Relaxed point defects in ZnCd3S4 (P-43m)

Each is one defect in a periodic cell, named by the atoms that it adds and removes. Nearby atoms may have rearranged, and its site needn't be the most stable one. Unless it was free, the lattice is the bulk crystal's, which may come from another functional.

One Zn vacancy (Cd24S32Zn7), relaxed in r2SCAN+rVV10:
63
Lattice="11.4546 0 0 0 11.4546 0 11.4546 11.4546 11.4546" pbc="T T T"
Zn 5.864 0.001 0
Zn 0.133 5.728 0
Zn 5.651 5.728 0
Cd 8.601 8.631 0.092
Cd 2.908 8.731 0.073
S 1.449 0.75 0.749
S 4.313 4.312 1.332
S 10.139 4.377 1.293
S 7.076 7.019 1.338
S 10.099 10.113 1.342
S 7.129 1.39 1.389
S 1.39 7.144 1.355
S 4.578 10.069 1.386
Cd 2.908 11.382 2.724
Cd 8.617 5.725 2.841
Cd 2.89 5.762 2.825
Cd 11.359 8.628 2.827
Cd 8.601 11.363 2.824
Cd 5.728 2.864 2.864
Cd 5.836 8.529 2.926
Cd 11.206 3.067 3.066
S 12.845 10.1 4.311
S 4.313 12.787 4.311
S 7.11 4.363 4.362
S 12.869 4.374 4.374
S 4.39 7.067 4.388
S 10.116 7.063 4.392
S 7.076 10.116 4.436
S 10.139 12.748 4.376
Zn 5.771 5.728 5.727
Zn 11.491 5.728 5.727
Cd 8.617 8.614 5.73
Cd 14.344 8.63 5.693
Zn 11.588 11.455 5.727
Zn 17.106 11.455 5.727
Cd 8.617 14.297 5.725
Cd 14.344 14.281 5.762
S 7.076 12.794 7.019
S 7.11 7.093 7.092
S 12.869 7.081 7.08
S 15.768 10.123 7.143
S 10.139 10.162 7.078
S 12.845 12.81 7.143
S 10.116 15.847 7.062
S 15.844 15.844 7.066
Cd 11.206 8.389 8.388
Cd 17.291 14.381 8.528
Cd 17.183 8.591 8.591
Cd 20.056 11.547 8.63
Cd 11.359 14.282 8.627
Cd 14.344 17.148 8.629
Cd 8.617 17.185 8.613
Cd 14.362 11.528 8.73
S 18.584 10.066 10.065
S 16.033 12.841 10.068
S 21.553 12.797 10.112
S 12.845 15.766 10.099
S 18.53 15.891 10.116
S 15.768 18.599 10.123
S 21.594 18.534 10.162
S 12.904 10.706 10.705
Cd 14.362 14.179 11.381
Cd 20.056 14.28 11.363
